Relaxed structures from a DFT study of a regular As-As bond near the interface of Al2O3 on As-terminated In0.5Ga0.5As(001)

They can include metastable forms and reference structures, such as a clean host or a free molecule. Learned potentials proposed many of the starting structures, and made any amorphous part.

A reaction's end (Al58As56Ga24H6In24O82), relaxed in r2SCAN:
250
Lattice="11.849 0 0 0 11.7451 0 -0.5169 -0.4714 31.2563" pbc="T T T"
As 0.919 0.75 0.211
As 4.134 4.714 0.209
As 7.949 2.082 0.251
As 8.103 7.742 0.25
As 10.63 4.835 0.396
H 5.241 5.735 0.42
As 0.655 6.499 0.497
As 3.446 9.357 0.641
As 9.58 9.704 0.646
In 11.782 2.757 1.561
In 5.769 8.722 1.558
Ga 2.625 11.475 1.602
Ga 8.503 0.008 1.75
In 5.702 2.939 1.685
Ga 2.603 5.714 1.902
Ga 8.983 5.942 1.852
In 11.669 8.609 1.884
As 4.076 1.31 3.011
As 10.059 1.393 3.112
As 7.361 4.422 3.109
As 4.154 7.195 3.184
As 7.222 10.181 3.208
As 1.389 4.12 3.297
As 1.363 10.141 3.3
As 10.105 7.289 3.511
Ga 8.656 2.836 4.573
In 5.617 11.666 4.64
Ga 2.813 2.726 4.674
In 5.679 5.716 4.689
Ga 2.769 8.644 4.672
In 11.552 11.621 4.668
In 11.683 5.644 4.773
Ga 8.614 8.754 4.76
As 1.379 1.302 6.124
As 7.279 1.371 6.073
As 4.079 10.159 6.141
As 4.126 4.209 6.161
As 9.979 4.237 6.157
As 1.407 7.195 6.162
As 7.24 7.237 6.155
As 9.991 10.188 6.196
Ga 8.617 -0.082 7.593
In 5.715 2.773 7.642
In 11.626 2.78 7.593
Ga 2.743 5.706 7.59
Ga 8.62 5.759 7.593
In 5.664 8.704 7.641
In 11.609 8.662 7.609
Ga 2.707 11.591 7.62
As 4.084 1.311 9.093
As 10.002 1.338 9.058
As 1.353 4.28 9.057
As 7.269 4.303 9.087
As 4.068 7.182 9.059
As 9.977 7.215 9.076
As 1.34 10.139 9.092
As 7.272 10.193 9.076
In 11.584 -0.125 10.548
Ga 2.716 2.814 10.517
Ga 8.659 2.827 10.5
In 11.56 5.714 10.526
Ga 2.69 8.621 10.521
Ga 8.615 8.713 10.546
In 5.688 -0.129 10.595
In 5.629 5.736 10.568
As 1.314 1.405 11.978
As 7.295 1.422 11.998
As 10.008 4.218 12.022
As 1.291 7.175 11.993
As 7.219 7.233 11.998
As 4.092 10.056 11.962
As 9.994 10.17 12.031
As 4.054 4.243 12.055
Ga 2.719 -0.143 13.273
Ga 8.574 5.702 13.372
Ga 8.674 -0.009 13.458
Ga 2.593 5.672 13.472
In 11.571 8.653 13.487
In 5.724 2.839 13.553
In 11.615 2.824 13.589
In 5.631 8.636 13.572
As 4.058 1.245 14.777
As 9.864 7.14 14.836
As 1.32 10.287 14.774
As 7.269 10.298 14.836
As 3.898 7.116 14.941
As 7.251 4.421 15.045
As 10.041 1.371 15.101
As 1.314 4.274 15.152
Ga 8.62 8.793 16.21
Ga 2.738 8.916 16.225
In 5.534 -0.187 16.39
Ga 2.724 2.528 16.411
Ga 8.628 2.926 16.46
In 11.413 5.81 16.472
In -0.183 -0.171 16.579
In 5.443 5.708 16.562
As 0.502 8.107 17.446
As 6.5 7.955 17.505
H 8.396 0.287 17.696
As 4.554 3.477 17.709
As 2.06 0.56 17.761
As 7.292 1.327 17.78
As 10.399 9.564 17.788
As 4.573 9.57 17.853
As 9.989 4.461 18.247
H 2.297 6.46 18.227
H 0.666 7.908 18.933
H 3.054 7.609 18.977
O 2.731 6.693 19.06
Al 3.08 3.872 19.479
O 9.632 -0.227 19.742
O 1.459 4.557 19.722
Al -0.121 3.713 19.849
O 6.927 5.885 19.814
Al 6.955 7.826 19.895
O 0.034 1.934 19.982
Al 8.681 5.7 19.972
Al 1.606 1.025 20.089
Al 7.508 1.719 20.214
O 6.977 9.606 20.17
O 4.586 0.311 20.322
O 8.823 7.481 20.387
Al 10.435 1.047 20.514
O 9.171 2.333 20.526
Al 8.386 10.645 20.509
O 2.806 2.423 20.645
O 3.93 5.019 20.635
O 6.129 2.758 20.725
Al 5.704 10.812 20.685
Al 4.543 1.908 20.825
Al 5.536 5.712 20.886
Al 2.22 5.911 20.865
O 7.193 0.144 20.993
O 5.512 7.489 21.094
O 1.196 -0.144 21.299
O 0.458 6.428 21.505
O 2.737 7.534 21.486
O 11.188 3.882 21.57
O 8.79 4.963 21.604
Al 9.908 8.233 21.655
O -0.247 8.887 21.855
O 9.185 9.859 21.876
Al 9.386 3.33 22.015
Al 4.24 8.298 22.064
O 4.81 10.02 22.054
O 10.554 0.734 22.285
O 2.044 4.808 22.415
O 6.308 5.122 22.417
Al 1.16 7.842 22.393
Al 0.698 10.392 22.398
O 4.453 2.644 22.528
Al 6.226 3.325 22.47
O 7.843 2.551 22.648
Al 0.264 5.032 22.559
Al 2.765 3.265 22.742
Al 7.979 5.897 22.926
O 9.34 7.162 22.985
O 1.972 9.4 23.078
Al 9.78 10.846 23.223
Al -0.373 1.856 23.323
O 1.299 2.459 23.298
Al 4.841 10.974 23.609
O 10.15 2.991 23.665
O 5.936 0.745 23.751
O 4.179 7.721 23.765
O 11.449 10.724 23.836
O 8.518 0.021 24.015
Al 7.521 1.479 24.018
O 3.58 0.513 24.127
O 1.298 7.262 24.085
O 7.15 7.064 24.235
O 6.167 3.149 24.32
O -0.345 5.167 24.265
Al 4.675 1.946 24.432
O 8.373 4.851 24.385
O 6.184 10.008 24.394
O 9.101 9.44 24.533
O 3.271 3.329 24.616
Al 8.865 7.718 24.621
Al 2.634 8.554 24.576
Al 5.468 7.188 24.824
Al 10.027 4.292 24.88
O 3.816 9.97 24.873
O 0.033 1.405 25
Al 7.766 10.452 24.977
Al 6.745 4.618 25.116
Al 1.576 2.413 25.197
O 5.19 5.481 25.292
Al 0.884 6.03 25.311
Al -0.083 -0.276 25.403
Al 3.06 -0.291 25.681
O 7.938 1.658 25.813
Al 3.673 4.624 25.82
O 2.549 5.908 25.947
O 9.618 6.959 25.956
Al 5.366 9.857 26.013
O 1.399 10.75 25.952
O 1.02 3.724 26.218
O 2.499 1.321 26.276
O 4.977 1.978 26.262
O 5.389 8.1 26.348
O 2.275 8.439 26.328
O 9.914 3.454 26.436
O 10.366 0.046 26.485
Al 9.566 1.668 26.603
O 7.156 10.278 26.613
Al 6.595 2.32 26.768
O 6.875 4.08 26.763
O 0.351 6.684 26.887
O 4.455 11.121 26.896
Al 10.652 7.531 27.225
O 11.184 9.24 27.258
Al 1.177 9.554 27.344
Al 3.537 2.037 27.539
O 3.55 3.857 27.459
Al 2.19 6.979 27.474
Al 1.143 3.668 27.965
Al 10.659 10.813 27.989
Al 5.25 7.622 28.077
Al 9.733 3.713 28.292
O 3.877 6.529 28.265
Al 7.722 10.026 28.278
O 9.411 1.941 28.371
O 6.928 2.014 28.435
Al 6.797 4.839 28.355
O 6.63 6.573 28.431
O 8.422 8.47 28.391
O 0.497 11.119 28.381
O 1.877 2.134 28.606
O -0.457 4.107 28.678
O 1.721 5.297 28.701
O 1.802 8.438 28.664
O 9.086 11.121 28.725
Al 4.781 11.22 28.664
O 8.508 4.916 28.757
O 10.384 6.761 28.823
O 4.731 9.16 28.806
O 4.481 1.341 28.909
Al 3.655 4.893 28.985
O 6.576 11.173 29.035
Al 8.477 6.859 29.091
Al 8.038 0.812 29.218
O 5.46 4.098 29.227
O 3.001 11.042 29.194
Al 1.574 0.463 29.348
Al -0.047 5.735 29.345
Al 3.079 9.277 29.593
Al 5.7 2.353 29.708
H 9.489 9.444 30.476

A reaction's end (Al58As56Ga24H6In24O82), relaxed in r2SCAN:
250
Lattice="11.849 0 0 0 11.7451 0 -0.5169 -0.4714 31.2563" pbc="T T T"
As 0.899 0.737 0.217
As 4.148 4.748 0.225
As 7.978 2.116 0.27
As 8.102 7.749 0.274
As 10.634 4.856 0.42
H 5.254 5.77 0.434
As 0.661 6.517 0.514
As 3.446 9.354 0.632
As 9.58 9.712 0.658
In 11.793 2.768 1.553
In 5.773 8.738 1.551
Ga 2.626 11.476 1.587
Ga 8.511 0.03 1.744
In 5.711 2.958 1.672
Ga 2.612 5.742 1.907
Ga 8.986 5.955 1.87
In 11.673 8.625 1.885
As 4.08 1.327 2.982
As 10.07 1.41 3.104
As 7.363 4.436 3.104
As 4.165 7.219 3.184
As 7.227 10.202 3.197
As 1.402 4.133 3.285
As 1.371 10.155 3.289
As 10.114 7.309 3.514
In 5.621 -0.051 4.612
Ga 8.665 2.856 4.553
In 11.564 11.639 4.649
Ga 2.829 2.742 4.651
In 5.692 5.737 4.675
Ga 2.776 8.669 4.655
Ga 8.623 8.779 4.745
In 11.697 5.659 4.755
As 7.284 1.396 6.045
As 1.393 1.321 6.096
As 4.137 4.229 6.137
As 9.987 4.257 6.132
As 1.418 7.219 6.135
As 7.255 7.256 6.132
As 4.077 10.198 6.111
As 10.003 10.211 6.176
In 11.639 2.799 7.55
Ga 8.623 -0.055 7.553
In 5.732 2.804 7.614
Ga 2.76 5.738 7.55
Ga 8.637 5.78 7.566
In 5.666 8.737 7.578
In 11.625 8.685 7.58
Ga 2.715 11.626 7.601
As 10.013 1.362 9.01
As 1.363 4.312 8.996
As 4.09 7.22 9.007
As 9.991 7.24 9.045
As 7.26 10.222 9.014
As 4.094 1.356 9.063
As 7.288 4.327 9.062
As 1.353 10.164 9.066
In 5.697 -0.096 10.543
In 11.575 -0.108 10.504
Ga 8.683 2.841 10.462
Ga 2.73 2.882 10.465
In 11.578 5.724 10.478
In 5.661 5.796 10.514
Ga 2.725 8.655 10.473
Ga 8.596 8.742 10.47
As 1.315 1.458 11.882
As 1.33 7.191 11.918
As 4.12 10.093 11.925
As 7.314 1.432 11.952
As 10.019 4.244 11.981
As 4.068 4.334 11.994
As 7.25 7.27 11.968
As 9.93 10.204 11.952
Ga 2.716 -0.077 13.168
Ga 8.597 5.726 13.346
In 11.503 8.625 13.301
In 5.768 2.932 13.431
Ga 8.64 -0.007 13.455
In -0.221 2.833 13.522
Ga 2.649 5.768 13.452
In 5.694 8.706 13.535
As 1.174 10.333 14.497
As 4.127 1.31 14.606
As 9.972 7.106 14.79
As 3.943 7.263 14.929
As 7.344 10.263 14.923
As 7.269 4.441 14.995
As 10.029 1.411 15.056
As 1.346 4.29 15.052
Ga 2.571 9.052 15.974
Ga 2.851 2.633 16.202
Ga 8.821 8.716 16.245
In 5.561 -0.073 16.3
In 11.575 11.459 16.385
Ga 8.633 2.957 16.46
In 5.47 5.766 16.492
In 11.497 5.772 16.469
H 5.89 8.888 17.218
As 0.692 8.02 17.349
As 6.862 7.767 17.507
As 1.916 0.692 17.592
As 4.555 3.578 17.636
As 3.529 10.595 17.594
H 8.387 0.335 17.7
As 7.287 1.38 17.777
As 10.603 9.482 17.847
As 10.02 4.473 18.244
H 1.171 7.839 18.776
Al 3.092 3.934 19.431
H 3.633 9.477 19.522
O 9.613 -0.262 19.76
O 1.472 4.629 19.759
O 6.922 5.817 19.818
O 0.044 1.924 19.89
Al -0.102 3.72 19.87
Al 1.629 1.014 20.021
Al 8.673 5.667 19.988
Al 6.968 7.809 19.971
O 4.349 9.212 20.119
O 6.986 9.584 20.117
Al 7.459 1.687 20.242
O 4.512 0.265 20.321
O 2.827 2.399 20.429
O 8.826 7.44 20.406
Al 10.431 1.035 20.491
O 9.142 2.312 20.525
Al 8.316 10.661 20.534
O 3.893 5.115 20.576
Al 5.499 10.614 20.643
O 6.069 2.719 20.756
Al 4.492 1.846 20.857
Al 5.552 5.694 20.929
O 7.117 0.128 20.978
Al 2.187 5.797 21.062
O 1.174 -0.166 21.2
O 5.676 7.419 21.263
O 2.671 7.455 21.419
O 11.21 3.803 21.599
O 8.81 4.935 21.621
O 0.413 6.358 21.595
Al 9.876 8.22 21.669
Al 4.22 8.409 21.819
O -0.273 8.872 21.824
O 9.147 9.843 21.888
Al 9.37 3.286 22.031
O 10.565 0.758 22.271
O 4.94 10.061 22.256
Al 0.682 10.391 22.339
O 6.304 5.05 22.438
Al 1.138 7.839 22.362
O 4.369 2.628 22.537
Al 6.187 3.266 22.506
O 2.009 4.734 22.53
Al 0.203 4.978 22.638
O 7.828 2.53 22.675
Al 7.958 5.87 22.927
Al 2.758 3.247 22.977
O 9.303 7.153 23.005
O 1.973 9.411 23.001
Al 9.755 10.788 23.243
Al 11.449 1.839 23.367
O 1.298 2.382 23.4
O 10.142 3 23.697
O 4.132 7.754 23.666
Al 4.908 10.999 23.706
O 5.96 0.788 23.817
O 11.444 10.715 23.807
O 8.562 0.012 24.078
Al 7.56 1.46 24.051
O 1.266 7.314 24.069
O 3.611 0.524 24.214
O -0.367 5.17 24.335
O 7.11 7.011 24.262
O 6.117 3.182 24.352
O 8.354 4.841 24.399
Al 4.698 1.94 24.531
Al 2.663 8.581 24.516
O 6.233 10.063 24.525
Al 8.818 7.693 24.643
O 9.103 9.416 24.562
O 3.27 3.301 24.726
Al 5.394 7.218 24.753
Al 9.991 4.297 24.924
O 3.829 9.967 24.925
O -0.051 1.371 25.061
Al 6.695 4.683 25.106
Al 7.818 10.46 25.093
Al 1.517 2.329 25.314
O 5.117 5.512 25.288
Al 0.83 6.147 25.311
Al -0.125 -0.333 25.408
Al 3.07 -0.316 25.732
O 7.959 1.677 25.836
Al 3.644 4.64 25.876
O 1.383 10.734 25.941
O 2.461 5.868 25.96
O 9.584 6.957 25.988
Al 5.384 9.846 26.086
O 4.992 1.978 26.339
O 0.974 3.615 26.322
O 5.376 8.08 26.33
O 2.26 8.414 26.291
O 2.494 1.272 26.366
O 10.331 -0.006 26.513
O 9.902 3.461 26.475
Al 9.601 1.66 26.616
O 7.199 10.25 26.719
Al 6.619 2.359 26.782
O 6.851 4.125 26.757
O 0.313 6.719 26.914
O 4.477 11.122 26.948
Al 10.601 7.546 27.27
O 11.177 9.241 27.283
Al 1.172 9.528 27.322
O 3.54 3.856 27.503
Al 2.175 6.975 27.47
Al 3.546 2.035 27.598
Al 1.137 3.642 28.043
Al 10.672 10.81 28.034
Al 5.249 7.607 28.055
O 3.872 6.516 28.242
Al 9.735 3.705 28.322
O 9.442 1.924 28.39
O 6.962 2.036 28.448
Al 6.796 4.855 28.36
O 6.639 6.589 28.447
O 8.483 8.46 28.443
Al 7.753 10.012 28.376
O 0.52 11.113 28.388
O 1.824 8.443 28.647
O 1.905 2.13 28.689
O -0.463 4.093 28.744
O 1.71 5.301 28.73
Al 4.809 11.238 28.709
O 8.501 4.904 28.784
O 4.754 9.144 28.805
O 9.114 11.117 28.804
O 10.38 6.743 28.86
O 4.51 1.348 28.962
Al 3.652 4.901 29.008
Al 8.483 6.843 29.132
O 6.599 11.178 29.105
Al 8.066 0.824 29.241
O 5.471 4.11 29.245
O 3.03 11.045 29.232
Al 1.589 0.446 29.375
Al -0.047 5.733 29.37
Al 3.1 9.273 29.583
Al 5.736 2.373 29.722
H 9.505 9.429 30.49

A reaction's end (Al58As56Ga24H6In24O82), relaxed in HSE06:
250
Lattice="11.849 0 0 0 11.7451 0 -0.5169 -0.4714 31.2563" pbc="T T T"
As 7.97 2.134 0.203
As 4.18 4.743 0.207
As 0.915 0.736 0.253
As 8.127 7.768 0.287
As 10.666 4.85 0.394
H 5.278 5.778 0.397
As 0.674 6.515 0.488
As 9.616 9.713 0.647
As 3.471 9.361 0.677
In 11.819 2.78 1.561
In 5.749 2.951 1.65
In 5.81 8.75 1.562
Ga 2.667 11.495 1.614
Ga 8.545 0.035 1.723
Ga 2.641 5.742 1.885
Ga 9.025 5.942 1.859
In 11.715 8.621 1.871
As 4.143 1.323 2.996
As 10.104 1.405 3.098
As 7.403 4.416 3.094
As 4.215 7.205 3.172
As 7.282 10.196 3.198
As 1.442 4.133 3.282
As 1.406 10.143 3.294
As 10.169 7.293 3.499
In 5.68 -0.068 4.625
Ga 8.709 2.84 4.565
In 11.603 11.626 4.649
Ga 2.877 2.733 4.655
In 5.744 5.722 4.67
Ga 2.827 8.651 4.657
Ga 8.681 8.755 4.75
In 11.747 5.654 4.761
As 1.45 1.291 6.099
As 7.347 1.365 6.064
As 4.211 4.203 6.141
As 10.06 4.23 6.14
As 1.481 7.191 6.149
As 7.325 7.215 6.139
As 4.15 10.164 6.121
As 10.076 10.176 6.185
Ga 8.698 -0.095 7.571
In 5.799 2.774 7.631
In 11.711 2.77 7.563
Ga 2.835 5.704 7.567
Ga 8.716 5.741 7.594
In 5.745 8.695 7.586
In 11.7 8.656 7.602
Ga 2.785 11.592 7.615
As 10.107 1.314 9.026
As 1.449 4.264 9.017
As 4.19 7.17 9.025
As 7.353 10.159 9.029
As 4.182 1.308 9.086
As 7.369 4.273 9.09
As 10.094 7.19 9.077
As 1.438 10.116 9.095
In 11.663 -0.152 10.533
Ga 2.818 2.833 10.499
Ga 8.774 2.778 10.492
In -0.153 5.683 10.518
In 5.749 5.739 10.549
Ga 2.835 8.605 10.503
Ga 8.696 8.687 10.507
In 5.791 11.582 10.55
As 1.416 1.391 11.923
As 7.418 1.329 11.973
As 10.137 4.179 11.995
As 4.173 4.269 12.042
As 1.483 7.119 11.966
As 7.34 7.21 11.999
As 4.242 10.03 11.964
As 10.044 10.143 11.995
Ga 2.841 -0.134 13.208
In -0.186 8.577 13.312
In 5.857 2.811 13.435
Ga 8.717 5.668 13.358
Ga 8.73 -0.102 13.522
In -0.117 2.771 13.558
Ga 2.788 5.7 13.559
In 5.799 8.63 13.594
As 1.344 10.254 14.556
As 4.238 1.224 14.698
As 10.135 7.051 14.757
As 7.411 4.279 14.946
As 7.434 10.152 15.015
As 10.146 1.323 15.084
As 1.451 4.204 15.114
As 4.128 7.18 15.074
Ga 2.681 8.971 16.09
Ga 2.963 2.555 16.296
Ga 8.969 8.596 16.265
In 5.657 -0.184 16.382
In -0.148 11.376 16.391
Ga 8.793 2.894 16.504
In 5.813 5.641 16.535
In 11.546 5.669 16.484
As 0.765 7.921 17.375
As 2.005 0.615 17.704
As 7.541 7.251 17.674
H 8.436 0.291 17.758
As 7.343 1.343 17.795
As 4.599 3.559 17.78
H 4.79 7.78 17.798
As 10.735 9.437 17.848
As 3.64 10.537 17.766
As 10.021 4.397 18.205
H 1.238 7.74 18.805
O 4.611 7.861 18.752
H 4 8.64 18.832
Al 3.024 4.013 19.462
Al 8.551 5.977 19.729
Al 6.289 7.93 19.696
O 9.567 11.401 19.747
Al -0.156 3.672 19.839
O 1.392 4.663 19.777
O 0.019 1.863 19.939
Al 1.62 1.016 20.106
O 6.754 6.187 20.134
O 6.732 9.63 20.092
O 4.544 0.384 20.333
Al 7.468 1.688 20.254
O 9.332 7.415 20.291
Al 10.396 0.95 20.486
O 9.152 2.241 20.525
O 2.756 2.47 20.514
Al 8.284 10.536 20.486
O 3.778 5.186 20.649
Al 4.487 2.002 20.765
O 6.107 2.755 20.752
Al 5.625 10.899 20.804
O 7.166 0.102 21.036
Al 2.057 5.841 21.084
Al 5.34 5.905 21.124
O 1.241 -0.164 21.306
O 5.184 7.659 21.262
O 8.685 4.914 21.405
O 2.515 7.52 21.449
O 11.15 3.821 21.554
O 0.32 6.371 21.694
Al 9.913 8.182 21.676
Al 9.329 3.338 21.935
O -0.288 8.919 21.928
O 9.087 9.787 21.874
O 4.659 10.143 22.122
Al 3.887 8.472 22.175
O 10.562 0.639 22.259
Al 0.682 10.399 22.408
O 4.363 2.7 22.496
Al 6.171 3.323 22.494
O 1.949 4.768 22.545
O 6.211 5.138 22.508
Al 1.026 7.828 22.462
O 7.797 2.549 22.641
Al 0.144 4.929 22.651
Al 7.975 5.796 22.758
Al 2.708 3.251 22.873
O 9.128 7.158 22.983
O 2.023 9.386 23.023
Al 9.723 10.751 23.217
Al 11.416 1.801 23.308
O 1.237 2.415 23.317
O 10.12 2.973 23.614
Al 4.771 11.045 23.676
O 5.892 0.805 23.766
O 3.992 7.748 23.834
O 11.404 10.672 23.859
O 8.488 -0.024 24.02
Al 7.517 1.456 23.997
O 3.545 0.572 24.203
O 1.133 7.402 24.188
O 6.094 3.234 24.337
O 8.357 4.83 24.264
O 11.427 5.162 24.339
O 6.101 10.053 24.427
Al 4.652 2.002 24.489
O 6.985 6.865 24.488
O 8.981 9.356 24.528
O 3.187 3.309 24.664
Al 8.703 7.622 24.659
Al 2.526 8.611 24.664
Al 9.941 4.251 24.855
Al 5.267 7.185 24.896
O 3.735 10.01 24.919
O -0.034 1.364 24.992
Al 6.656 4.848 25
Al 7.707 10.425 24.988
Al 1.493 2.363 25.247
O 4.975 5.486 25.31
Al -0.152 -0.31 25.42
Al 0.728 6.142 25.374
Al 3.01 -0.266 25.742
O 7.906 1.695 25.773
Al 3.508 4.631 25.86
O 2.379 5.914 25.986
O 9.56 6.97 25.985
O 1.345 10.74 25.967
Al 5.307 9.881 26.052
O 2.437 1.313 26.348
O 4.929 2.05 26.297
O 0.959 3.651 26.273
O 9.853 3.456 26.422
O 5.266 8.135 26.388
O 2.209 8.452 26.405
O 10.311 0.056 26.5
Al 9.515 1.679 26.598
O 7.107 10.255 26.627
Al 6.571 2.472 26.668
O 6.85 4.233 26.662
O 4.417 11.156 26.926
O 0.242 6.74 26.981
Al 10.52 7.593 27.29
O 11.123 9.281 27.3
Al 1.112 9.571 27.405
O 3.438 3.873 27.498
Al 2.102 6.989 27.54
Al 3.494 2.058 27.579
Al 1.112 3.672 28.005
Al 10.617 10.858 28.018
Al 5.175 7.654 28.112
O 6.902 2.084 28.339
Al 9.682 3.738 28.275
Al 6.757 4.909 28.287
O 3.811 6.552 28.286
Al 7.695 10.04 28.287
O 9.375 1.96 28.36
O 8.431 8.49 28.387
O 0.458 11.15 28.405
O 6.578 6.636 28.463
O 1.845 2.149 28.673
O 11.339 4.13 28.67
O 8.452 4.94 28.743
O 1.663 5.325 28.727
O 1.75 8.473 28.727
O 9.039 11.152 28.732
Al 4.749 11.256 28.688
O 4.694 9.195 28.843
O 4.462 1.371 28.934
O 10.309 6.786 28.88
Al 3.616 4.914 29
O 6.548 11.209 29.022
Al 8.426 6.886 29.13
Al 7.98 0.857 29.16
O 5.432 4.141 29.16
O 2.972 11.072 29.224
Al -0.11 5.759 29.332
Al 1.542 0.482 29.385
Al 5.707 2.409 29.642
Al 3.045 9.311 29.63
H 9.512 9.435 30.471
